Relaxed structures: P-62m SrP(10-10) on I4/mmm Ca4P2O(110)

3 cells of SrP(10-10) on 3 of Ca4P2O(110), with [1-210] along [1-1-1]; the film is strained by +2.0% and −3.9% in the plane and +0.9% along its normal. The learned potential PET-MAD placed the film on the substrate, for up to three pairs of terminations. DFT then relaxed up to 6 Å on each side of the interface, with the rest of the substrate held and the rest of the film rigid, and the same atoms of each slab alone.

The interface (72 Ca, 18 O, 108 P and 72 Sr atoms), relaxed in r2SCAN+rVV10:
270
Lattice="3.1699 7.5041 0 -15.8496 7.5041 0 0 0 60.48" pbc="T T F"
Ca -14.677 7.503 7.249
Ca -8.337 7.503 7.249
Ca -1.997 7.503 7.249
O -12.817 7.495 8.448
O -6.477 7.495 8.448
O -0.137 7.495 8.448
P 0.123 2.134 8.702
P -9.386 5.366 8.708
P -3.046 5.366 8.708
P -9.387 9.638 8.702
P -3.047 9.638 8.702
P -12.556 12.87 8.708
Ca -3.102 2.547 8.762
Ca -6.265 4.957 8.763
Ca 0.074 4.957 8.763
Ca -12.612 10.051 8.762
Ca -6.272 10.051 8.762
Ca -9.435 12.461 8.763
Ca -10.958 7.503 9.873
Ca -4.618 7.503 9.873
Ca 1.722 7.503 9.873
Ca -14.145 7.501 10.265
Ca -7.806 7.5 10.265
Ca -1.466 7.501 10.265
P -3.126 2.049 11.731
Ca -0.019 2.568 11.733
Ca -9.53 4.932 11.736
Ca -3.19 4.932 11.736
P -6.295 5.453 11.735
P 0.045 5.453 11.735
O -9.521 7.505 11.691
O -3.181 7.505 11.691
O 3.159 7.505 11.691
P -12.636 9.553 11.731
P -6.296 9.553 11.731
Ca -9.529 10.072 11.733
Ca -3.189 10.072 11.733
Ca -12.7 12.437 11.736
P -9.465 12.957 11.735
Ca -14.265 7.504 13.273
Ca -11.095 7.504 13.273
Ca -7.925 7.504 13.273
Ca -4.755 7.504 13.273
Ca -1.585 7.504 13.273
Ca 1.585 7.504 13.273
P 0 2.041 14.858
Ca -3.17 2.6 14.858
Ca -6.34 4.904 14.858
Ca 0 4.904 14.858
P -9.51 5.463 14.858
P -3.17 5.463 14.858
O -12.68 7.504 14.858
O -6.34 7.504 14.858
O 0 7.504 14.858
P -9.51 9.545 14.858
P -3.17 9.545 14.858
Ca -12.68 10.104 14.858
Ca -6.34 10.104 14.858
Ca -9.51 12.408 14.858
P -12.68 12.967 14.858
Ca -14.265 7.504 16.443
Ca -11.095 7.504 16.443
Ca -7.925 7.504 16.443
Ca -4.755 7.504 16.443
Ca -1.585 7.504 16.443
Ca 1.585 7.504 16.443
O 0 0 18.028
P -3.17 2.041 18.028
Ca 0 2.6 18.028
Ca -9.51 4.904 18.028
Ca -3.17 4.904 18.028
P -6.34 5.463 18.028
P 0 5.463 18.028
O -9.51 7.504 18.028
O -3.17 7.504 18.028
P -12.68 9.545 18.028
P -6.34 9.545 18.028
Ca -9.51 10.104 18.028
Ca -3.17 10.104 18.028
Ca -12.68 12.408 18.028
P -9.51 12.967 18.028
Ca -14.265 7.504 19.613
Ca -11.095 7.504 19.613
Ca -7.925 7.504 19.613
Ca -4.755 7.504 19.613
Ca -1.585 7.504 19.613
Ca 1.585 7.504 19.613
Ca 0.008 4.91 20.899
Ca -6.476 4.901 21.032
P -3.273 9.517 21.049
Ca -12.646 10.111 20.99
Ca -9.505 12.462 20.99
P -12.636 12.983 21.02
P 0.006 2.082 21.101
P -3.115 5.382 21.119
P -9.537 5.464 21.097
P -9.428 9.574 21.116
Ca -6.291 10.083 21.079
O -12.663 7.442 21.167
Ca -3.367 2.548 21.289
O -0.017 7.247 21.3
O -6.313 7.562 21.253
Ca -11.001 7.387 22.672
Ca -4.617 7.14 22.775
Ca -14.225 7.743 22.755
Ca 1.542 7.69 22.95
Ca -7.798 7.572 22.962
Ca -1.469 6.866 23.285
Ca -12.545 12.36 23.699
Ca -3.289 10.001 23.782
P -6.482 5.239 23.916
P -12.515 9.727 23.913
Ca -9.51 10.158 23.906
P -3.68 1.8 24.153
O 0.072 0.612 24.271
O -9.583 7.76 24.351
Ca 0.318 2.797 24.495
P -9.732 13.057 24.471
O -3.354 6.758 24.733
Ca -3.708 4.439 24.776
P -6.164 9.624 24.876
Ca -9.19 5.396 24.977
P 0.917 5.602 25.101
Ca -11.447 7.975 25.663
Ca -5.482 6.874 25.885
Ca -15.032 7.119 25.934
Sr 0.912 8.308 26.692
Sr -2.209 6.579 27.098
Sr -4.058 10.589 27.218
P -2.543 3.731 27.422
Sr -13.396 11.454 27.383
P -4.603 4.632 27.528
P -7.856 6.002 27.546
Sr -7.839 9.012 27.484
Sr -9.294 12.813 27.493
P 0.497 1.818 27.572
P -9.928 6.813 27.675
P -13.292 8.376 27.738
P -3.639 8.489 29.505
P -0.351 7.055 29.558
P -5.692 9.428 29.64
Sr -4.193 2.553 29.686
Sr -0.602 3.799 29.721
P 1.546 5.873 29.687
P -9.015 10.886 29.732
P -11.069 11.858 29.662
Sr -5.75 6.303 29.788
Sr -11.157 8.737 29.807
Sr -9.502 4.907 29.863
Sr -14.972 7.425 29.888
Sr -2.515 6.552 31.797
Sr -7.832 9.005 31.883
Sr -13.162 11.521 31.88
P 0.573 1.908 32.074
P -2.595 3.455 32.078
P -4.71 4.409 32.074
P -7.879 5.956 32.078
P -9.993 6.911 32.074
P -13.162 8.457 32.078
Sr 1.136 7.765 32.24
Sr -4.147 10.266 32.24
Sr -9.43 12.767 32.24
Sr -0.449 4.013 34.258
Sr -5.732 6.515 34.258
Sr -11.015 9.016 34.258
P 2.158 5.659 34.425
P -1.01 7.206 34.423
P -3.125 8.161 34.425
P -6.293 9.707 34.423
P -8.408 10.662 34.425
P -11.577 12.209 34.423
Sr -4.149 2.774 34.593
Sr -9.432 5.275 34.593
Sr -14.715 7.776 34.593
P 0.017 2.194 36.766
P -2.04 3.159 36.768
P -5.266 4.695 36.766
P -7.323 5.661 36.768
Sr -2.661 6.242 36.768
P -10.55 7.196 36.766
Sr 1.032 7.505 36.768
P -12.606 8.162 36.768
Sr -7.944 8.743 36.768
Sr -4.252 10.006 36.768
Sr -13.227 11.244 36.768
Sr -9.535 12.507 36.768
Sr -4.148 2.773 38.942
Sr -9.431 5.274 38.942
Sr -14.715 7.776 38.942
P 2.158 5.66 39.109
P -1.011 7.207 39.114
P -3.125 8.162 39.109
P -6.294 9.708 39.114
P -8.409 10.663 39.109
P -11.577 12.209 39.114
Sr -0.449 4.013 39.276
Sr -5.732 6.514 39.276
Sr -11.015 9.015 39.276
Sr 1.136 7.766 41.294
Sr -4.147 10.267 41.294
Sr -9.43 12.768 41.294
P 0.573 1.907 41.46
P -2.595 3.454 41.458
P -4.71 4.409 41.46
P -7.878 5.955 41.458
P -9.993 6.91 41.46
P -13.162 8.457 41.458
Sr -2.564 6.526 41.629
Sr -7.847 9.027 41.629
Sr -13.13 11.528 41.629
Sr -4.246 2.49 43.803
Sr -0.553 3.753 43.803
Sr -9.529 4.991 43.803
P 1.602 5.946 43.802
Sr -5.837 6.254 43.803
P -0.455 6.911 43.803
Sr -14.812 7.492 43.803
P -3.681 8.447 43.802
Sr -11.12 8.755 43.803
P -5.738 9.413 43.803
P -8.965 10.948 43.802
P -11.021 11.914 43.803
Sr -2.563 6.525 45.977
Sr -7.847 9.027 45.977
Sr -13.13 11.528 45.977
P 0.573 1.908 46.145
P -2.595 3.455 46.149
P -4.71 4.409 46.145
P -7.879 5.956 46.149
P -9.993 6.911 46.145
P -13.162 8.457 46.149
Sr 1.136 7.765 46.311
Sr -4.147 10.266 46.311
Sr -9.43 12.767 46.311
Sr -0.449 4.013 48.329
Sr -5.732 6.515 48.329
Sr -11.015 9.016 48.329
P 2.158 5.659 48.496
P -1.01 7.206 48.494
P -3.125 8.161 48.496
P -6.293 9.707 48.494
P -8.408 10.662 48.496
P -11.577 12.209 48.494
Sr -4.149 2.774 48.665
Sr -9.432 5.275 48.665
Sr -14.715 7.776 48.665
Sr -2.679 6.219 50.767
Sr 1.019 7.497 50.844
Sr -7.962 8.721 50.767
Sr -4.264 9.999 50.844
Sr -13.245 11.222 50.767
Sr -9.547 12.5 50.844
P 0 2.18 50.95
P -2.03 3.171 50.918
P -5.283 4.681 50.95
P -7.313 5.673 50.918
P -10.566 7.182 50.95
P -12.596 8.174 50.918
Sr -4.188 2.626 53.012
Sr -9.472 5.128 53.012
P 2.212 5.634 53.008
Sr -14.755 7.629 53.012
P -3.072 8.136 53.008
P -8.355 10.637 53.008
P -1.065 7.187 53.091
P -6.348 9.688 53.091
P -11.631 12.19 53.091
Sr -0.34 4.35 53.27
Sr -5.623 6.851 53.27
Sr -10.907 9.353 53.27

The strained slab of P-62m SrP(10-10) alone (72 P and 72 Sr atoms), relaxed in r2SCAN+rVV10:
144
Lattice="3.1699 7.5041 0 -15.8496 7.5041 0 0 0 40.32" pbc="T T F"
Sr 1.232 8.087 7.184
Sr -4.052 10.588 7.184
Sr -9.335 13.09 7.184
P -2.665 3.42 7.332
P -7.948 5.922 7.332
P -13.232 8.423 7.332
P 0.605 1.878 7.447
P -4.678 4.379 7.447
P -9.961 6.88 7.447
Sr -2.622 6.353 7.46
Sr -7.905 8.854 7.46
Sr -13.188 11.356 7.46
P 1.569 5.93 9.491
P -0.45 6.908 9.527
P -3.714 8.431 9.491
P -5.733 9.409 9.527
P -8.997 10.933 9.491
P -11.016 11.91 9.527
Sr -0.583 3.727 9.594
Sr -5.866 6.229 9.594
Sr -11.149 8.73 9.594
Sr -4.271 2.457 9.674
Sr -9.554 4.958 9.674
Sr -14.837 7.46 9.674
Sr -2.579 6.511 11.754
Sr -7.862 9.012 11.754
Sr -13.146 11.513 11.754
P 0.56 1.9 11.952
P -2.608 3.446 11.956
P -4.723 4.401 11.952
P -7.891 5.948 11.956
P -10.006 6.903 11.952
P -13.175 8.449 11.956
Sr 1.123 7.756 12.118
Sr -4.16 10.258 12.118
Sr -9.443 12.759 12.118
Sr -0.461 4.005 14.136
Sr -5.744 6.506 14.136
Sr -11.028 9.008 14.136
P 2.146 5.651 14.303
P -1.023 7.198 14.301
P -3.138 8.152 14.303
P -6.306 9.699 14.301
P -8.421 10.654 14.303
P -11.589 12.201 14.301
Sr -4.161 2.765 14.471
Sr -9.445 5.267 14.471
Sr -14.728 7.768 14.471
P 0.004 2.185 16.644
P -2.053 3.151 16.645
P -5.279 4.686 16.644
P -7.336 5.652 16.645
Sr -2.674 6.233 16.646
P -10.562 7.188 16.644
Sr 1.019 7.496 16.646
P -12.619 8.154 16.645
Sr -7.957 8.735 16.646
Sr -4.264 9.998 16.646
Sr -13.24 11.236 16.646
Sr -9.547 12.499 16.646
Sr -4.161 2.765 18.82
Sr -9.444 5.266 18.82
Sr -14.727 7.768 18.82
P 2.145 5.652 18.987
P -1.023 7.198 18.992
P -3.138 8.153 18.987
P -6.306 9.7 18.992
P -8.421 10.655 18.987
P -11.59 12.201 18.992
Sr -0.461 4.004 19.154
Sr -5.745 6.506 19.154
Sr -11.028 9.007 19.154
Sr 1.124 7.757 21.171
Sr -4.16 10.259 21.171
Sr -9.443 12.76 21.171
P 0.56 1.899 21.338
P -2.608 3.446 21.336
P -4.723 4.4 21.338
P -7.891 5.947 21.336
P -10.006 6.902 21.338
P -13.174 8.448 21.336
Sr -2.576 6.517 21.507
Sr -7.86 9.019 21.507
Sr -13.143 11.52 21.507
Sr -4.259 2.481 23.681
Sr -0.566 3.744 23.681
Sr -9.542 4.983 23.681
P 1.589 5.937 23.68
Sr -5.849 6.246 23.681
P -0.468 6.903 23.681
Sr -14.825 7.484 23.681
P -3.694 8.439 23.68
Sr -11.133 8.747 23.681
P -5.751 9.405 23.681
P -8.977 10.94 23.68
P -11.034 11.906 23.681
Sr -2.576 6.517 25.855
Sr -7.859 9.018 25.855
Sr -13.143 11.52 25.855
P 0.56 1.9 26.023
P -2.608 3.446 26.027
P -4.723 4.401 26.023
P -7.891 5.948 26.027
P -10.006 6.903 26.023
P -13.175 8.449 26.027
Sr 1.123 7.756 26.189
Sr -4.16 10.258 26.189
Sr -9.443 12.759 26.189
Sr -0.461 4.005 28.207
Sr -5.744 6.506 28.207
Sr -11.028 9.008 28.207
P 2.146 5.651 28.374
P -1.023 7.198 28.372
P -3.138 8.152 28.374
P -6.306 9.699 28.372
P -8.421 10.654 28.374
P -11.589 12.201 28.372
Sr -4.161 2.765 28.543
Sr -9.445 5.267 28.543
Sr -14.728 7.768 28.543
Sr -2.692 6.211 30.645
Sr -7.975 8.712 30.645
Sr -13.258 11.214 30.645
Sr 1.006 7.489 30.722
Sr -4.277 9.99 30.722
Sr -9.56 12.492 30.722
P -0.013 2.171 30.828
P -2.042 3.163 30.796
P -5.296 4.673 30.828
P -7.326 5.664 30.796
P -10.579 7.174 30.828
P -12.609 8.166 30.796
Sr -4.201 2.618 32.89
Sr -9.484 5.119 32.89
P 2.199 5.626 32.886
Sr -14.767 7.621 32.89
P -3.084 8.127 32.886
P -8.368 10.629 32.886
P -1.078 7.179 32.969
P -6.361 9.68 32.969
P -11.644 12.182 32.969
Sr -0.353 4.342 33.147
Sr -5.636 6.843 33.147
Sr -10.919 9.344 33.147
